Relaxed structures from a DFT study of these cases:
- Si on Ga's site with added H near the interface of amorphous SiO2 on amorphous InGaZnO4 (model 2)
- Si on Ga's site near the interface of amorphous SiO2 on amorphous InGaZnO4 (model 2)

They can include metastable forms and reference structures, such as a clean host or a free molecule. Learned potentials proposed many of the starting structures, and made any amorphous part.

A periodic cell (Ga19In20O150Si36Zn20, net moment 1 μB), relaxed in r2SCAN:
245
Lattice="11 0 0 0 11 0 0 0 26.7144" pbc="T T T"
O 6.987 1.449 0.147
In 8.409 5.795 0.103
In 10.997 9.026 0.065
Zn 9.026 1.154 0.236
O 3.522 9.051 0.151
O 7.254 3.953 0.531
Zn 10.727 3.511 0.63
O 6.707 6.911 0.743
O 6.795 9.489 0.908
Zn 5.895 0.181 0.987
O 9.746 10.536 0.99
Ga 2.545 10.517 1.108
Zn 2.664 7.56 1.245
O 9.73 7.788 1.282
Zn 2.355 2.549 1.738
O 3.953 6.235 1.693
O 4.228 0.05 1.799
O 9.533 2.4 1.792
O 1.441 9.171 1.815
O 1.015 4.066 2.035
O 9.07 5.325 2.112
O 1.618 0.846 2.156
In 8.494 9.222 2.259
Zn 10.561 0.727 2.449
Zn 10.698 6.556 2.375
In 7.893 3.444 2.586
In 5.716 6.66 2.594
O 3.541 3.324 2.973
O 1.481 6.832 2.961
In 2.833 5.238 3.192
O 6.603 2.003 3.36
O 7.467 7.647 3.452
Ga 4.562 10.269 3.473
O 8.947 10.813 3.539
Ga 1.634 8.591 3.642
O 6.743 5.068 3.662
O 3.542 8.752 3.696
In 0.057 3.609 3.826
O 6.364 10.202 3.773
Ga 8.48 5.987 3.853
Zn 4.823 2.4 4.034
Zn 1.913 0.821 4.246
O 0.163 1.632 4.268
Ga 7.379 0.673 4.407
O 9.13 4.065 4.425
O 4.432 6.253 4.42
O 10.057 6.738 4.447
O 3.848 0.636 4.491
O 0.929 10.012 4.629
O 1.549 4.634 5.108
Zn 6.881 8.69 5.11
Zn 10.084 0.086 5.159
Ga 5.718 5.15 5.346
Ga 3.728 7.716 5.447
O 4.574 3.635 5.628
O 1.812 7.788 5.564
O 8.616 1.332 5.661
O 5.01 9.036 5.966
In 0.26 6.321 6.122
O 6.655 6.764 6.114
O 8.3 9.569 6.113
Ga 2.771 3.61 6.157
O 6.143 1.006 6.279
O 2.374 1.791 6.333
In 9.003 3.24 6.426
In 4.277 0.12 6.522
O 7.016 4.253 6.468
Ga 1.107 9.469 6.474
O 10.973 10.941 6.94
O 4.008 6.658 7.025
O 9.536 5.294 7.171
Zn 7.813 0.372 7.285
Zn 6.102 2.718 7.338
Ga 7.734 5.832 7.307
O 2.692 9.918 7.31
Ga 0.867 1.46 7.42
O 10.86 2.993 7.438
Zn 5.563 7.784 7.48
O 10.89 8.296 7.454
Ga 9.08 8.842 7.571
O 2.855 4.093 7.936
O 7.986 2.268 8.143
O 1.096 6.067 8.181
Ga 3.017 5.936 8.362
O 8.233 7.396 8.364
O 4.449 0.748 8.625
Zn 10.989 4.496 8.665
O 8.392 10.118 8.788
Zn 3.287 2.451 8.876
O 5.429 8.785 9.043
O 1.627 1.374 9.104
O 7.026 5.383 9.096
O 5.497 3.293 9.159
Ga 0.696 7.762 9.226
In 3.559 9.748 9.189
O 2.646 7.634 9.56
Ga 8.585 2.655 9.811
O 4.382 5.715 9.758
Ga 8.729 6.19 9.809
Si 5.721 4.745 9.867
O 0.55 9.521 10.035
Zn 9.877 10.538 10.005
O 9.405 4.384 10.138
O 9.942 1.477 10.17
O 10.365 7.022 10.251
In 7.07 8.97 10.269
In 5.266 1.358 10.514
Ga 0.665 1.973 10.522
O 3.628 2.597 10.839
O 0.996 3.807 10.799
O 7.355 2.094 11.11
Ga 3.724 7.076 11.124
O 3.502 10.593 11.077
O 7.9 7.135 11.173
O 6.097 10.59 11.34
O 6.038 4.731 11.486
O 8.77 9.739 11.528
Ga 2.691 3.886 11.64
In 1.576 10.116 11.754
Zn 10.558 4.693 11.88
O 5.314 7.834 11.867
O 0.888 1.096 12.112
O 3.058 5.642 12.17
In 9.679 7.943 12.246
O 2.723 8.252 12.284
In 7.643 0.359 12.459
Zn 6.947 3.372 12.599
In 6.703 6.415 12.744
In 4.418 9.628 12.767
O 10.79 6.29 12.861
Zn 1.452 7.084 13.177
O 0.318 9.047 13.324
O 2.518 3.434 13.415
O 6.131 1.878 13.456
O 8.015 4.743 13.498
O 10.289 3.493 13.587
O 8.191 7.56 13.83
O 2.445 10.489 13.807
O 8.996 0.775 13.853
In 0.886 2.118 13.892
In 3.422 5.076 14.25
O 5.624 10.501 14.188
O 5.278 6.18 14.365
Si 1.143 9.862 14.501
Si 9.129 4.13 14.554
Si 5.593 1.025 14.738
O 0.158 0.068 15.011
Si 9.514 0.009 15.146
O 2.146 6.508 15.075
O 4.126 1.54 15.213
Si 8.165 8.118 15.346
O 8.921 9.531 15.306
O 8.271 3.06 15.417
O 4.029 8.214 15.561
O 1.608 2.478 15.73
O 9.794 5.068 15.719
Si 5.297 7.205 15.662
O 6.592 8.124 15.76
O 1.448 8.93 15.778
O 6.576 1.196 16.032
Si 2.529 7.769 16.044
Si 3.136 2.412 16.126
O 3.851 3.984 16.146
O 9.17 0.817 16.492
Si 7.966 1.891 16.484
O 8.873 7.294 16.526
O 5.087 6.205 16.918
Si 9.365 5.865 17.072
Si 4.628 4.741 17.417
O 2.59 7.514 17.623
O 3.157 1.947 17.66
O 5.889 3.885 17.868
O 8.184 5.107 17.879
O 7.97 2.458 17.994
O 10.534 6.147 18.155
O 0.745 0.777 18.404
Si 7.378 3.86 18.513
O 3.616 4.853 18.643
Si 2.014 1.768 18.783
Si 2.578 7.919 19.191
O 1.394 3.183 19.257
O 9.866 9.772 19.257
O 2.992 9.456 19.453
Si 10.856 0.048 19.564
Si 10.848 6.542 19.705
O 1.118 7.534 19.739
O 2.893 1.081 19.962
O 3.632 7.044 20.029
O 7.368 3.894 20.122
Si 3.79 5.452 20.151
O 9.929 1.135 20.352
O 9.685 7.422 20.432
O 0.132 5.149 20.503
Si 2.563 10.605 20.525
Si 9.289 8.987 20.605
O 0.965 10.504 20.627
Si 1.258 3.984 20.66
O 5.255 5.242 20.719
O 2.657 4.725 21.032
O 7.698 9.05 20.967
Si 6.49 4.454 21.372
Si 9.396 0.59 21.795
O 0.982 2.86 21.786
O 9.825 9.978 21.833
O 7.773 0.541 21.887
O 3.201 10.486 21.974
O 5.865 3.245 22.24
Si 7.243 10.017 22.224
O 7.336 5.472 22.263
O 5.653 9.878 22.32
O 10.039 1.516 22.947
Si 4.404 10.613 23.024
Si 0.462 2.264 23.189
O 4.88 1.107 23.388
O 9.618 4.994 23.41
O 8.803 7.41 23.366
Si 8.256 5.883 23.529
Si 5.311 2.638 23.615
O 7.85 9.744 23.711
O 1.386 1.218 24.033
O 3.957 3.372 24.183
O 0.473 3.485 24.231
O 0.938 6.011 24.288
Si 8.87 8.67 24.386
O 3.885 9.918 24.374
Si 10.776 4.898 24.509
O 6.469 2.832 24.746
O 3.215 7.354 24.806
O 10.314 9.163 24.837
O 7.558 5.643 24.935
Si 2.057 6.379 25.399
Si 3.998 8.663 25.377
O 5.581 8.33 25.452
Si 1.213 1.27 25.663
Si 3.469 3.528 25.718
O 8.157 8.195 25.793
O 2.757 4.964 25.916
O 10.235 4.908 26.059
O 10.793 1.835 26.201
O 2.389 2.365 26.254
O 1.54 10.809 26.265
Si 6.379 2.914 26.37
O 1.305 7.151 26.603
Si 6.735 8.258 26.551
O 4.772 3.186 26.665

A periodic cell (Ga19In20O150Si36Zn20, charge +1), relaxed in r2SCAN:
245
Lattice="11 0 0 0 11 0 0 0 26.7144" pbc="T T T"
In 8.395 5.784 0.085
In 10.997 9.035 0.064
Zn 9.025 1.166 0.239
O 6.986 1.452 0.167
O 3.528 9.06 0.159
O 7.252 3.951 0.541
Zn 10.732 3.521 0.624
O 6.707 6.905 0.75
O 6.791 9.48 0.914
Zn 5.88 0.163 0.952
O 9.743 10.55 0.996
Ga 2.547 10.522 1.109
Zn 2.668 7.568 1.241
O 9.742 7.812 1.305
Zn 2.364 2.557 1.723
O 3.951 6.241 1.703
O 4.229 0.059 1.804
O 9.549 2.417 1.816
O 1.448 9.177 1.825
O 1.02 4.083 2.038
O 9.07 5.338 2.112
O 1.621 0.856 2.163
In 8.494 9.232 2.255
Zn 10.569 0.729 2.443
Zn 10.709 6.556 2.357
In 7.894 3.456 2.586
In 5.719 6.663 2.595
O 3.513 3.318 3.008
O 1.478 6.835 2.978
In 2.827 5.242 3.191
O 6.607 2.028 3.385
O 7.464 7.658 3.458
Ga 4.563 10.28 3.475
O 8.952 10.817 3.543
Ga 1.636 8.597 3.643
O 6.75 5.079 3.669
O 3.543 8.762 3.711
In 0.047 3.6 3.804
Ga 8.485 6.003 3.845
O 6.362 10.214 3.787
Zn 4.822 2.407 4.045
Zn 1.917 0.824 4.234
O 0.17 1.636 4.287
Ga 7.392 0.68 4.394
O 9.139 4.071 4.431
O 4.43 6.258 4.423
O 3.846 0.641 4.5
O 10.055 6.745 4.46
O 0.934 10.014 4.636
O 1.53 4.633 5.119
Zn 6.878 8.7 5.113
Zn 10.087 0.094 5.161
Ga 5.718 5.158 5.346
Ga 3.727 7.724 5.449
O 4.569 3.648 5.639
O 1.808 7.789 5.577
O 8.608 1.332 5.667
O 5.007 9.043 5.978
In 0.258 6.323 6.121
O 6.65 6.769 6.117
O 8.293 9.576 6.122
Ga 2.764 3.618 6.161
O 6.129 1.019 6.305
O 2.383 1.799 6.357
In 9.001 3.241 6.424
In 4.269 0.127 6.529
O 7.019 4.26 6.465
Ga 1.106 9.472 6.477
O 10.971 10.942 6.941
O 4.002 6.664 7.027
O 9.539 5.296 7.167
Zn 7.801 0.374 7.285
Zn 6.099 2.732 7.336
Ga 7.737 5.836 7.301
O 2.689 9.922 7.321
Ga 0.862 1.462 7.421
O 10.854 2.994 7.443
Zn 5.561 7.784 7.48
O 10.885 8.303 7.46
Ga 9.075 8.849 7.578
O 2.846 4.101 7.941
O 7.981 2.274 8.146
O 1.087 6.071 8.178
Ga 3.009 5.944 8.361
O 8.234 7.394 8.358
O 4.438 0.749 8.638
Zn 10.98 4.499 8.666
O 8.376 10.117 8.795
Zn 3.265 2.45 8.872
O 5.421 8.781 9.043
O 1.614 1.37 9.108
O 7.018 5.388 9.088
O 5.491 3.302 9.158
Ga 0.681 7.766 9.227
In 3.562 9.753 9.194
O 2.631 7.643 9.559
Ga 8.575 2.657 9.815
O 4.374 5.726 9.755
Ga 8.716 6.192 9.809
Si 5.714 4.756 9.865
O 0.512 9.518 10.045
Zn 9.842 10.546 10.028
O 9.396 4.387 10.132
O 9.933 1.482 10.171
O 10.353 7.017 10.248
In 7.047 8.976 10.281
In 5.278 1.394 10.501
Ga 0.656 1.973 10.525
O 3.622 2.596 10.832
O 0.99 3.807 10.794
O 7.342 2.1 11.111
Ga 3.71 7.074 11.13
O 3.473 10.572 11.079
O 7.883 7.14 11.165
O 6.069 10.613 11.309
O 6.033 4.739 11.48
O 8.73 9.738 11.537
Ga 2.683 3.88 11.641
In 1.551 10.111 11.751
Zn 10.551 4.692 11.881
O 5.301 7.851 11.862
O 0.883 1.097 12.111
O 3.058 5.632 12.167
In 9.659 7.946 12.247
O 2.703 8.238 12.285
In 7.579 0.345 12.492
Zn 6.95 3.383 12.602
In 6.69 6.42 12.743
In 4.377 9.625 12.783
O 10.775 6.295 12.852
Zn 1.436 7.078 13.191
O 0.299 9.052 13.307
O 6.094 1.907 13.444
O 2.506 3.429 13.412
O 8.018 4.756 13.48
O 10.284 3.5 13.577
O 8.984 0.773 13.827
O 8.175 7.564 13.819
O 2.436 10.474 13.799
In 0.869 2.117 13.896
O 5.641 10.524 14.14
In 3.408 5.064 14.257
O 5.26 6.176 14.347
Si 9.124 4.141 14.548
Si 1.125 9.858 14.492
Si 5.576 1.041 14.729
O 0.144 0.071 14.989
Si 9.498 0.013 15.129
O 2.135 6.502 15.069
O 4.102 1.522 15.211
Si 8.149 8.121 15.339
O 8.904 9.536 15.286
O 8.257 3.066 15.393
O 4.011 8.216 15.529
Si 5.278 7.205 15.647
O 1.594 2.477 15.726
O 9.785 5.076 15.713
O 6.572 8.127 15.737
O 1.424 8.918 15.761
O 6.567 1.205 16.013
Si 2.516 7.769 16.038
Si 3.12 2.404 16.131
O 3.841 3.975 16.138
O 9.159 0.827 16.47
Si 7.957 1.902 16.471
O 8.857 7.298 16.515
O 5.061 6.204 16.896
Si 9.355 5.872 17.071
Si 4.616 4.739 17.413
O 2.59 7.528 17.613
O 3.142 1.944 17.662
O 5.882 3.89 17.854
O 8.172 5.112 17.87
O 7.963 2.466 17.979
O 10.522 6.158 18.151
O 0.734 0.778 18.411
Si 7.369 3.864 18.508
O 3.606 4.852 18.637
Si 2.003 1.767 18.793
Si 2.575 7.924 19.188
O 1.386 3.184 19.262
O 9.855 9.777 19.265
O 2.987 9.46 19.453
Si 10.847 0.05 19.575
Si 10.841 6.547 19.705
O 1.115 7.532 19.73
O 2.886 1.082 19.968
O 3.634 7.046 20.015
O 7.358 3.891 20.115
Si 3.783 5.454 20.146
O 9.924 1.137 20.367
O 9.682 7.426 20.437
O 0.12 5.152 20.499
Si 2.556 10.605 20.53
Si 9.283 8.99 20.615
O 0.959 10.503 20.634
Si 1.248 3.991 20.661
O 5.247 5.236 20.715
O 2.647 4.735 21.029
O 7.693 9.05 20.98
Si 6.485 4.455 21.367
Si 9.393 0.591 21.809
O 0.977 2.872 21.796
O 9.82 9.978 21.846
O 7.771 0.542 21.91
O 3.194 10.485 21.981
O 5.867 3.252 22.25
Si 7.238 10.016 22.236
O 7.337 5.477 22.25
O 5.648 9.88 22.331
O 10.04 1.515 22.961
Si 4.397 10.617 23.027
Si 0.46 2.27 23.195
O 4.869 1.114 23.392
O 9.611 4.986 23.415
O 8.808 7.404 23.375
Si 8.251 5.879 23.522
Si 5.308 2.641 23.618
O 7.839 9.734 23.727
O 1.387 1.226 24.044
O 3.956 3.379 24.193
O 0.471 3.486 24.246
O 0.93 6.017 24.299
Si 8.868 8.665 24.391
O 3.884 9.926 24.385
Si 10.771 4.9 24.511
O 6.461 2.825 24.758
O 3.207 7.36 24.82
O 10.308 9.169 24.846
O 7.541 5.635 24.925
Si 2.049 6.383 25.408
Si 3.997 8.669 25.38
O 5.579 8.326 25.46
Si 1.21 1.276 25.669
Si 3.468 3.536 25.724
O 8.162 8.178 25.804
O 2.751 4.968 25.93
O 10.228 4.915 26.065
O 10.793 1.84 26.219
O 2.387 2.371 26.271
O 1.534 10.815 26.276
Si 6.372 2.913 26.378
O 1.299 7.153 26.618
Si 6.735 8.249 26.552
O 4.767 3.191 26.681

A periodic cell (Ga19In20O150Si36Zn20, charge +1), relaxed in HSE06:
245
Lattice="11 0 0 0 11 0 0 0 26.7144" pbc="T T T"
In 8.352 5.685 0.038
O 6.959 1.397 0.131
In 0.021 9.029 0.06
O 3.552 9.066 0.126
Zn 9.016 1.137 0.197
O 7.239 3.89 0.526
Zn 10.714 3.501 0.626
O 6.737 6.864 0.738
Zn 5.869 0.082 0.904
O 6.825 9.429 0.911
O 9.759 10.54 0.969
Ga 2.565 10.527 1.096
Zn 2.708 7.577 1.226
O 9.819 7.841 1.343
Zn 2.35 2.592 1.719
O 3.996 6.266 1.725
O 4.243 0.028 1.809
O 9.505 2.381 1.761
O 1.49 9.178 1.815
O 1.639 0.869 2.139
O 0.978 4.084 2.051
O 9.055 5.332 2.068
In 8.542 9.215 2.236
Zn 10.756 6.508 2.315
Zn 10.577 0.749 2.404
In 7.916 3.45 2.581
In 5.764 6.666 2.596
O 3.505 3.347 3.002
O 1.519 6.833 2.972
In 2.882 5.275 3.213
O 6.62 2.048 3.389
O 7.491 7.662 3.451
Ga 4.57 10.293 3.497
O 8.976 10.802 3.517
Ga 1.657 8.595 3.634
O 6.778 5.09 3.671
O 3.553 8.779 3.733
Ga 8.513 6.002 3.807
O 6.367 10.226 3.801
In 0.1 3.62 3.861
Zn 4.822 2.424 4.043
Zn 1.919 0.8 4.194
Ga 7.437 0.674 4.318
O 0.184 1.643 4.258
O 9.162 4.043 4.396
O 4.46 6.285 4.43
O 10.095 6.689 4.429
O 3.846 0.655 4.511
O 0.949 10.008 4.627
O 1.557 4.646 5.136
Zn 6.885 8.709 5.118
Zn 10.103 0.117 5.152
Ga 5.742 5.175 5.345
Ga 3.738 7.742 5.46
O 8.582 1.321 5.641
O 4.575 3.688 5.615
O 1.815 7.801 5.577
O 5.013 9.06 5.989
In 0.277 6.346 6.112
O 6.652 6.769 6.135
O 8.301 9.573 6.133
Ga 2.793 3.64 6.183
O 6.092 1.044 6.386
O 2.411 1.826 6.393
In 8.985 3.231 6.391
O 7.034 4.264 6.467
Ga 1.124 9.486 6.476
In 4.251 0.16 6.553
O 0.003 10.965 6.918
O 3.984 6.693 7.041
O 9.544 5.299 7.115
Zn 7.775 0.362 7.266
Ga 7.75 5.837 7.302
O 2.701 9.929 7.34
Ga 0.869 1.488 7.419
Zn 6.124 2.749 7.372
O 10.842 3.002 7.387
Zn 5.553 7.794 7.488
O 10.898 8.328 7.465
Ga 9.084 8.849 7.585
O 2.871 4.124 7.957
O 8.013 2.28 8.141
O 1.076 6.082 8.167
O 8.262 7.381 8.348
Ga 3.004 5.965 8.377
Zn 10.912 4.53 8.589
O 4.411 0.753 8.681
O 8.38 10.108 8.799
Zn 3.246 2.464 8.908
O 1.581 1.421 9.118
O 7.019 5.406 9.094
O 5.432 8.787 9.06
O 5.508 3.32 9.183
Ga 0.674 7.776 9.238
In 3.581 9.753 9.209
O 2.618 7.63 9.577
Ga 8.583 2.667 9.814
O 4.381 5.741 9.771
Ga 8.706 6.215 9.825
Si 5.72 4.778 9.879
Zn 9.838 10.553 10.039
O 9.405 4.403 10.106
O 0.508 9.524 10.066
O 9.926 1.49 10.203
O 10.338 7.043 10.255
In 7.048 9.009 10.288
In 5.296 1.415 10.495
Ga 0.644 1.977 10.563
O 3.648 2.601 10.859
O 1.001 3.785 10.877
O 7.348 2.119 11.113
O 3.456 10.525 11.096
Ga 3.693 7.065 11.158
O 7.862 7.165 11.171
O 6.076 10.642 11.297
O 6.049 4.763 11.491
O 8.718 9.745 11.545
Ga 2.696 3.861 11.686
In 1.542 10.098 11.769
Zn 10.559 4.697 11.894
O 5.274 7.851 11.896
O 0.89 1.087 12.139
O 3.078 5.612 12.193
In 9.638 7.957 12.257
O 2.679 8.22 12.304
In 7.576 0.363 12.485
Zn 6.94 3.391 12.614
O 10.748 6.312 12.846
In 6.679 6.436 12.754
In 4.35 9.611 12.798
Zn 1.403 7.088 13.231
O 0.288 9.047 13.323
O 6.111 1.891 13.45
O 2.524 3.43 13.458
O 8.011 4.748 13.511
O 10.278 3.486 13.591
O 8.156 7.571 13.828
O 2.425 10.455 13.811
O 8.953 0.723 13.852
In 0.876 2.128 13.908
O 5.607 10.52 14.133
In 3.412 5.077 14.277
O 5.263 6.176 14.367
Si 1.114 9.852 14.506
Si 9.119 4.121 14.563
Si 5.573 1.03 14.727
O 0.133 0.059 15.001
O 2.135 6.503 15.08
Si 9.491 10.982 15.149
O 4.113 1.536 15.21
O 8.924 9.498 15.324
O 8.265 3.039 15.408
Si 8.142 8.103 15.356
O 4.011 8.207 15.544
O 1.6 2.449 15.738
O 9.792 5.047 15.726
Si 5.278 7.201 15.665
O 6.568 8.125 15.757
O 1.424 8.911 15.771
O 6.565 1.177 16.008
Si 2.517 7.766 16.048
Si 3.126 2.402 16.134
O 3.831 3.978 16.15
O 9.148 0.796 16.486
Si 7.95 1.872 16.475
O 8.834 7.252 16.517
O 5.059 6.198 16.908
Si 9.36 5.843 17.078
Si 4.62 4.733 17.418
O 2.592 7.514 17.617
O 3.159 1.939 17.663
O 5.892 3.885 17.832
O 8.197 5.071 17.888
O 7.944 2.43 17.983
O 10.528 6.152 18.146
O 0.758 0.773 18.415
Si 7.368 3.835 18.503
O 3.63 4.843 18.655
Si 2.026 1.757 18.795
Si 2.584 7.913 19.188
O 1.414 3.172 19.27
O 9.883 9.771 19.254
O 2.995 9.447 19.439
Si 10.87 0.042 19.572
Si 10.853 6.537 19.696
O 1.128 7.517 19.727
O 2.911 1.065 19.962
O 3.643 7.043 20.018
O 7.338 3.863 20.106
Si 3.794 5.453 20.158
O 9.942 1.126 20.357
O 9.701 7.423 20.425
O 0.133 5.141 20.485
Si 2.576 10.59 20.518
Si 9.307 8.985 20.597
O 0.981 10.498 20.63
Si 1.263 3.987 20.659
O 5.251 5.242 20.737
O 2.653 4.738 21.034
O 7.719 9.045 20.96
Si 6.49 4.444 21.36
Si 9.414 0.58 21.796
O 0.987 2.875 21.796
O 9.84 9.97 21.828
O 7.796 0.527 21.905
O 3.223 10.451 21.96
O 5.877 3.246 22.246
O 7.369 5.46 22.217
Si 7.273 10.001 22.224
O 5.684 9.868 22.313
O 10.057 1.505 22.946
Si 4.428 10.596 22.999
Si 0.469 2.266 23.188
O 4.877 1.098 23.358
O 9.627 4.979 23.41
O 8.822 7.385 23.364
Si 8.264 5.863 23.496
Si 5.311 2.62 23.6
O 7.871 9.712 23.713
O 1.396 1.225 24.035
O 3.961 3.354 24.175
O 0.472 3.476 24.242
O 0.944 6 24.303
Si 8.89 8.639 24.383
O 3.933 9.902 24.359
Si 10.78 4.891 24.508
O 6.457 2.792 24.744
O 3.227 7.351 24.797
O 10.326 9.134 24.848
O 7.529 5.609 24.881
Si 2.075 6.375 25.394
Si 4.025 8.652 25.359
O 5.601 8.294 25.464
Si 1.219 1.279 25.657
Si 3.475 3.524 25.702
O 8.186 8.142 25.791
O 2.788 4.967 25.909
O 10.222 4.902 26.053
O 10.801 1.83 26.203
O 2.382 2.384 26.257
O 1.556 10.823 26.265
Si 6.358 2.858 26.361
Si 6.766 8.207 26.544
O 1.339 7.145 26.607
O 4.762 3.159 26.66

A periodic cell (Ga19In20O150Si36Zn20, net moment 1 μB), relaxed in HSE06:
245
Lattice="11 0 0 0 11 0 0 0 26.7144" pbc="T T T"
O 6.953 1.399 0.111
In 8.357 5.698 0.057
In 0.009 9.027 0.063
O 3.536 9.06 0.118
Zn 9.012 1.133 0.196
O 7.233 3.896 0.517
Zn 10.707 3.498 0.63
O 6.728 6.873 0.732
Zn 5.873 0.101 0.926
O 6.819 9.44 0.905
O 9.754 10.536 0.967
Ga 2.552 10.528 1.096
Zn 2.691 7.572 1.23
O 9.792 7.828 1.323
O 9.487 2.375 1.741
Zn 2.337 2.587 1.738
O 3.986 6.264 1.717
O 4.234 0.025 1.799
O 1.472 9.177 1.805
O 0.971 4.07 2.048
O 1.63 0.864 2.136
O 9.046 5.325 2.068
In 8.53 9.215 2.245
Zn 10.731 6.525 2.344
Zn 10.56 0.752 2.416
In 7.906 3.442 2.583
In 5.75 6.668 2.596
O 3.527 3.356 2.972
O 1.512 6.838 2.956
In 2.875 5.274 3.216
O 6.61 2.031 3.373
O 7.482 7.657 3.446
Ga 4.562 10.289 3.49
O 8.958 10.806 3.517
Ga 1.651 8.597 3.634
O 6.761 5.084 3.665
O 3.546 8.775 3.717
Ga 8.497 5.99 3.815
O 6.36 10.218 3.789
In 0.096 3.632 3.875
Zn 4.816 2.423 4.035
Zn 1.909 0.808 4.215
O 0.168 1.645 4.241
Ga 7.41 0.673 4.347
O 9.144 4.047 4.391
O 4.453 6.284 4.428
O 10.085 6.693 4.416
O 3.843 0.654 4.5
O 0.936 10.012 4.621
Zn 10.093 0.112 5.15
O 1.569 4.653 5.123
Zn 6.881 8.702 5.116
Ga 5.735 5.171 5.346
Ga 3.732 7.739 5.458
O 8.588 1.327 5.641
O 4.574 3.678 5.61
O 1.813 7.806 5.564
O 5.01 9.055 5.979
In 0.272 6.349 6.109
O 6.649 6.767 6.132
O 8.302 9.57 6.124
Ga 2.791 3.636 6.177
O 6.107 1.033 6.347
O 2.389 1.823 6.359
In 8.981 3.237 6.394
In 4.259 0.15 6.541
O 7.024 4.263 6.472
Ga 1.117 9.489 6.474
O 10.995 10.967 6.919
O 3.983 6.691 7.041
O 9.535 5.302 7.122
Zn 7.787 0.367 7.27
Ga 7.74 5.837 7.309
O 2.698 9.931 7.327
Ga 0.868 1.49 7.417
Zn 6.117 2.738 7.368
O 10.839 3.004 7.389
Zn 5.548 7.796 7.49
O 10.897 8.324 7.46
Ga 9.083 8.847 7.578
O 2.872 4.118 7.951
O 8.007 2.278 8.141
O 1.08 6.084 8.174
Ga 3.006 5.958 8.379
O 8.253 7.388 8.356
Zn 10.915 4.533 8.587
O 4.42 0.757 8.663
O 8.39 10.114 8.793
Zn 3.261 2.468 8.909
O 1.589 1.427 9.113
O 7.019 5.406 9.103
O 5.433 8.796 9.061
O 5.51 3.314 9.184
Ga 0.684 7.776 9.237
In 3.571 9.752 9.201
O 2.63 7.628 9.58
Ga 8.586 2.67 9.811
O 4.381 5.731 9.774
Ga 8.713 6.216 9.826
Si 5.72 4.769 9.882
Zn 9.866 10.549 10.017
O 9.406 4.405 10.116
O 0.539 9.53 10.059
O 9.929 1.49 10.205
O 10.343 7.053 10.26
In 7.064 9.006 10.277
In 5.28 1.383 10.505
Ga 0.649 1.982 10.558
O 3.651 2.606 10.865
O 1.003 3.788 10.886
O 7.355 2.116 11.113
O 3.479 10.556 11.09
Ga 3.701 7.072 11.152
O 7.875 7.165 11.181
O 6.094 10.622 11.333
O 6.047 4.756 11.497
O 8.751 9.751 11.538
Ga 2.7 3.871 11.685
In 1.563 10.109 11.773
Zn 10.559 4.704 11.891
O 5.283 7.838 11.9
O 0.89 1.092 12.138
O 3.072 5.627 12.197
In 9.653 7.959 12.255
O 2.696 8.241 12.303
In 7.636 0.381 12.452
Zn 6.929 3.383 12.612
In 6.687 6.434 12.754
In 4.391 9.624 12.773
O 10.759 6.312 12.855
Zn 1.416 7.1 13.215
O 0.302 9.047 13.34
O 6.141 1.865 13.463
O 2.537 3.438 13.462
O 8.002 4.737 13.529
O 10.279 3.484 13.601
O 8.167 7.57 13.839
O 2.428 10.477 13.817
O 8.96 0.727 13.878
In 0.889 2.135 13.903
O 5.58 10.5 14.184
In 3.42 5.094 14.271
O 5.274 6.183 14.384
Si 1.127 9.862 14.513
Si 9.119 4.114 14.569
Si 5.584 1.016 14.737
O 0.141 0.06 15.023
O 2.141 6.514 15.084
O 4.131 1.56 15.213
Si 9.502 10.981 15.167
O 8.937 9.497 15.346
O 8.272 3.036 15.431
Si 8.153 8.103 15.363
O 4.024 8.209 15.578
O 1.607 2.457 15.74
O 9.795 5.042 15.733
Si 5.291 7.206 15.68
O 6.583 8.127 15.779
O 1.444 8.928 15.787
O 6.569 1.171 16.029
Si 3.135 2.416 16.129
Si 2.523 7.771 16.054
O 3.834 3.993 16.159
O 9.153 0.79 16.508
Si 7.954 1.864 16.488
O 8.843 7.251 16.529
O 5.081 6.203 16.93
Si 9.364 5.839 17.081
Si 4.627 4.739 17.423
O 2.583 7.504 17.626
O 3.166 1.946 17.66
O 5.892 3.883 17.847
O 8.203 5.069 17.897
O 7.945 2.426 17.998
O 10.534 6.145 18.152
O 0.761 0.776 18.408
Si 7.37 3.834 18.509
O 3.632 4.848 18.66
Si 2.03 1.762 18.785
Si 2.58 7.911 19.191
O 9.887 9.77 19.247
O 1.415 3.175 19.265
O 2.993 9.447 19.439
Si 10.871 0.044 19.562
Si 10.854 6.535 19.699
O 1.125 7.52 19.739
O 2.911 1.068 19.955
O 3.637 7.045 20.03
O 7.343 3.868 20.114
Si 3.794 5.455 20.161
O 9.938 1.127 20.343
O 9.698 7.423 20.422
O 0.136 5.141 20.49
Si 2.575 10.594 20.514
Si 9.306 8.986 20.589
O 0.979 10.505 20.625
Si 1.265 3.984 20.658
O 5.253 5.25 20.739
O 7.717 9.048 20.948
O 2.655 4.734 21.036
Si 6.488 4.446 21.365
Si 9.409 0.584 21.783
O 0.987 2.866 21.785
O 9.837 9.974 21.817
O 7.791 0.531 21.884
O 3.222 10.458 21.955
O 5.866 3.243 22.237
O 7.359 5.46 22.23
Si 7.269 10.005 22.212
O 5.68 9.871 22.299
O 10.048 1.511 22.931
Si 4.427 10.596 22.997
Si 0.464 2.265 23.181
O 4.881 1.096 23.356
O 9.625 4.989 23.404
O 8.81 7.394 23.356
Si 8.261 5.871 23.504
Si 5.306 2.622 23.597
O 7.871 9.724 23.698
O 1.386 1.221 24.024
O 3.953 3.352 24.164
O 0.467 3.48 24.224
O 0.942 6 24.291
O 3.927 9.898 24.349
Si 8.883 8.647 24.379
Si 10.777 4.893 24.505
O 6.456 2.804 24.732
O 3.224 7.35 24.782
O 10.32 9.136 24.841
O 7.538 5.619 24.892
Si 2.071 6.377 25.384
Si 4.016 8.65 25.357
O 5.593 8.299 25.458
Si 1.212 1.278 25.651
Si 3.468 3.522 25.695
O 8.171 8.161 25.781
O 2.785 4.968 25.893
O 10.22 4.899 26.046
O 10.792 1.831 26.184
O 2.376 2.382 26.239
O 1.552 10.823 26.255
Si 6.356 2.865 26.353
Si 6.756 8.217 26.543
O 4.759 3.159 26.644
O 1.333 7.149 26.591
